Relaxed structures: Fm-3m SrTe(100) on Fm-3m Mg2Sn(110)

6 cells of SrTe(100) on 4 of Mg2Sn(110), with [001] along [001]; the film is strained by +0.9% and −4.9% in the plane and +0.8% along its normal. The learned potential PET-MAD placed the film on the substrate, for up to three pairs of terminations. DFT then relaxed up to 6 Å on each side of the interface, with the rest of the substrate held and the rest of the film rigid, and the same atoms of each slab alone.

The interface (80 Mg, 40 Sn, 36 Sr and 36 Te atoms), relaxed in r2SCAN+rVV10:
192
Lattice="0 6.7374 0 -19.0563 0 0 0 0 56" pbc="T T F"
Sn -16.672 3.37 7.282
Sn -11.908 3.37 7.282
Sn -7.144 3.37 7.282
Sn -2.38 3.37 7.282
Mg -19.053 1.825 7.567
Mg -14.29 1.825 7.567
Mg -9.525 1.825 7.567
Mg -4.761 1.825 7.567
Mg -19.053 4.908 7.568
Mg -14.289 4.908 7.568
Mg -9.525 4.908 7.568
Mg -4.761 4.908 7.568
Mg -16.672 5.004 9.748
Mg -11.908 5.004 9.748
Mg -7.143 5.004 9.748
Mg -2.379 5.004 9.748
Sn -14.294 0 9.777
Sn -9.53 0 9.777
Sn -4.766 0 9.777
Sn -0.001 0 9.777
Mg -16.674 1.732 9.75
Mg -11.91 1.732 9.75
Mg -7.146 1.732 9.75
Mg -2.381 1.732 9.75
Mg -14.292 1.684 12.173
Mg -9.528 1.684 12.173
Mg -4.764 1.684 12.173
Mg 0 1.684 12.173
Sn -16.674 3.369 12.173
Sn -11.91 3.369 12.173
Sn -7.146 3.369 12.173
Sn -2.382 3.369 12.173
Mg -14.292 5.053 12.173
Mg -9.528 5.053 12.173
Mg -4.764 5.053 12.173
Mg 0 5.053 12.173
Sn -14.292 0 14.555
Sn -9.528 0 14.555
Sn -4.764 0 14.555
Sn 0 0 14.555
Mg -16.674 1.684 14.555
Mg -11.91 1.684 14.555
Mg -7.146 1.684 14.555
Mg -2.382 1.684 14.555
Mg -16.674 5.053 14.555
Mg -11.91 5.053 14.555
Mg -7.146 5.053 14.555
Mg -2.382 5.053 14.555
Mg -14.292 1.684 16.938
Mg -9.528 1.684 16.938
Mg -4.764 1.684 16.938
Mg 0 1.684 16.938
Sn -16.674 3.369 16.938
Sn -11.91 3.369 16.938
Sn -7.146 3.369 16.938
Sn -2.382 3.369 16.938
Mg -14.292 5.053 16.938
Mg -9.528 5.053 16.938
Mg -4.764 5.053 16.938
Mg 0 5.053 16.938
Sn -14.292 0 19.32
Sn -9.528 0 19.32
Sn -4.764 0 19.32
Sn 0 0 19.32
Mg -16.674 1.684 19.32
Mg -11.91 1.684 19.32
Mg -7.146 1.684 19.32
Mg -2.382 1.684 19.32
Mg -16.674 5.053 19.32
Mg -11.91 5.053 19.32
Mg -7.146 5.053 19.32
Mg -2.382 5.053 19.32
Mg -14.292 1.684 21.702
Mg -9.528 1.684 21.702
Mg -4.764 1.684 21.702
Mg 0 1.684 21.702
Sn -16.674 3.369 21.702
Sn -11.91 3.369 21.702
Sn -7.146 3.369 21.702
Sn -2.382 3.369 21.702
Mg -14.292 5.053 21.702
Mg -9.528 5.053 21.702
Mg -4.764 5.053 21.702
Mg 0 5.053 21.702
Sn -14.292 0 24.084
Sn -9.528 0 24.084
Sn -4.764 0 24.084
Sn 0 0 24.084
Mg -16.674 1.684 24.084
Mg -11.91 1.684 24.084
Mg -7.146 1.684 24.084
Mg -2.382 1.684 24.084
Mg -16.674 5.053 24.084
Mg -11.91 5.053 24.084
Mg -7.146 5.053 24.084
Mg -2.382 5.053 24.084
Mg -19.035 1.767 26.441
Mg -14.317 1.767 26.442
Mg -9.511 4.973 26.442
Mg -4.786 4.973 26.441
Mg -9.607 1.576 26.487
Mg -4.69 1.574 26.487
Sn -7.149 3.263 26.506
Sn -16.677 3.48 26.506
Mg -14.223 5.167 26.49
Mg -0.074 5.167 26.489
Sn -11.914 3.37 26.589
Sn -2.383 3.369 26.588
Mg -7.149 1.12 28.291
Mg -16.678 5.612 28.31
Sn -19.053 0.273 28.848
Sn -14.303 0.272 28.849
Sn -9.521 6.473 28.847
Sn -4.777 6.472 28.846
Mg -11.666 1.594 28.924
Mg -2.634 1.594 28.925
Mg -12.153 5.159 28.91
Mg -2.145 5.159 28.909
Mg -16.678 1.918 29.026
Mg -7.149 4.822 29.026
Sr -7.151 1.377 31.81
Sr -16.678 5.372 31.828
Te -10.411 1.865 31.936
Te -3.891 1.863 31.935
Te -13.419 4.897 31.945
Te -0.881 4.896 31.945
Te -16.679 2.038 31.985
Te -7.15 4.712 31.983
Sr -10.273 5.191 32.049
Sr -4.028 5.19 32.049
Sr -13.558 1.57 32.051
Sr -0.743 1.568 32.051
Te -7.151 1.593 35.227
Te -16.679 5.16 35.237
Te -13.512 1.646 35.349
Te -0.789 1.646 35.349
Sr -10.332 1.738 35.28
Sr -3.969 1.737 35.279
Sr -16.679 1.783 35.32
Sr -13.497 5.018 35.283
Sr -7.151 4.97 35.317
Sr -0.804 5.017 35.283
Te -10.316 5.109 35.349
Te -3.985 5.109 35.348
Te -16.678 1.691 38.654
Sr -13.502 1.691 38.654
Te -10.326 1.691 38.654
Sr -7.15 1.691 38.654
Te -3.974 1.691 38.654
Sr -0.798 1.691 38.654
Sr -16.678 5.06 38.654
Te -13.502 5.06 38.654
Sr -10.326 5.06 38.654
Te -7.15 5.06 38.654
Sr -3.974 5.06 38.654
Te -0.798 5.06 38.654
Sr -16.678 1.691 42.02
Te -13.502 1.691 42.02
Sr -10.326 1.691 42.02
Te -7.15 1.691 42.02
Sr -3.974 1.691 42.02
Te -0.798 1.691 42.02
Te -16.678 5.06 42.02
Sr -13.502 5.06 42.02
Te -10.326 5.06 42.02
Sr -7.15 5.06 42.02
Te -3.974 5.06 42.02
Sr -0.798 5.06 42.02
Te -16.675 1.696 45.34
Te -10.323 1.696 45.34
Te -3.971 1.696 45.34
Te -13.499 5.065 45.34
Te -7.147 5.065 45.34
Te -0.795 5.065 45.34
Sr -13.5 1.696 45.387
Sr -7.148 1.696 45.387
Sr -0.795 1.696 45.387
Sr -16.676 5.065 45.387
Sr -10.324 5.065 45.387
Sr -3.972 5.065 45.387
Sr -16.675 1.696 48.611
Sr -10.323 1.696 48.611
Sr -3.971 1.696 48.611
Sr -13.499 5.064 48.611
Sr -7.147 5.064 48.611
Sr -0.795 5.064 48.611
Te -13.499 1.698 48.753
Te -7.147 1.698 48.753
Te -0.795 1.698 48.753
Te -16.675 5.066 48.753
Te -10.323 5.066 48.753
Te -3.971 5.066 48.753

The strained slab of Fm-3m SrTe(100) alone (36 Sr and 36 Te atoms), relaxed in r2SCAN+rVV10:
72
Lattice="0 6.7374 0 -19.0563 0 0 0 0 30.24" pbc="T T F"
Te -16.679 1.691 6.705
Te -10.327 1.691 6.705
Te -3.975 1.691 6.705
Te -13.503 5.06 6.705
Te -7.151 5.06 6.705
Te -0.799 5.06 6.705
Sr -13.503 1.689 6.847
Sr -7.151 1.689 6.847
Sr -0.799 1.689 6.847
Sr -16.679 5.057 6.847
Sr -10.327 5.057 6.847
Sr -3.975 5.057 6.847
Sr -16.68 1.687 10.07
Te -13.504 1.689 10.117
Sr -10.328 1.687 10.07
Te -7.152 1.689 10.117
Sr -3.975 1.687 10.07
Te -0.799 1.689 10.117
Te -16.68 5.058 10.117
Sr -13.504 5.056 10.07
Te -10.328 5.058 10.117
Sr -7.152 5.056 10.07
Te -3.975 5.058 10.117
Sr -0.799 5.056 10.07
Te -16.681 1.685 13.437
Sr -13.505 1.685 13.437
Te -10.329 1.685 13.437
Sr -7.153 1.685 13.437
Te -3.977 1.685 13.437
Sr -0.801 1.685 13.437
Sr -16.681 5.054 13.437
Te -13.505 5.054 13.437
Sr -10.329 5.054 13.437
Te -7.153 5.054 13.437
Sr -3.977 5.054 13.437
Te -0.801 5.054 13.437
Sr -16.681 1.685 16.802
Te -13.505 1.685 16.802
Sr -10.329 1.685 16.802
Te -7.153 1.685 16.802
Sr -3.977 1.685 16.802
Te -0.801 1.685 16.802
Te -16.681 5.054 16.802
Sr -13.505 5.054 16.802
Te -10.329 5.054 16.802
Sr -7.153 5.054 16.802
Te -3.977 5.054 16.802
Sr -0.801 5.054 16.802
Te -16.678 1.69 20.122
Te -10.326 1.69 20.122
Te -3.974 1.69 20.122
Te -13.502 5.059 20.122
Te -7.15 5.059 20.122
Te -0.798 5.059 20.122
Sr -13.503 1.69 20.169
Sr -7.151 1.69 20.169
Sr -0.798 1.69 20.169
Sr -16.679 5.059 20.169
Sr -10.327 5.059 20.169
Sr -3.975 5.059 20.169
Sr -16.678 1.689 23.393
Sr -10.326 1.689 23.393
Sr -3.974 1.689 23.393
Sr -13.502 5.058 23.393
Sr -7.15 5.058 23.393
Sr -0.798 5.058 23.393
Te -13.502 1.691 23.535
Te -7.15 1.691 23.535
Te -0.798 1.691 23.535
Te -16.678 5.06 23.535
Te -10.326 5.06 23.535
Te -3.974 5.06 23.535
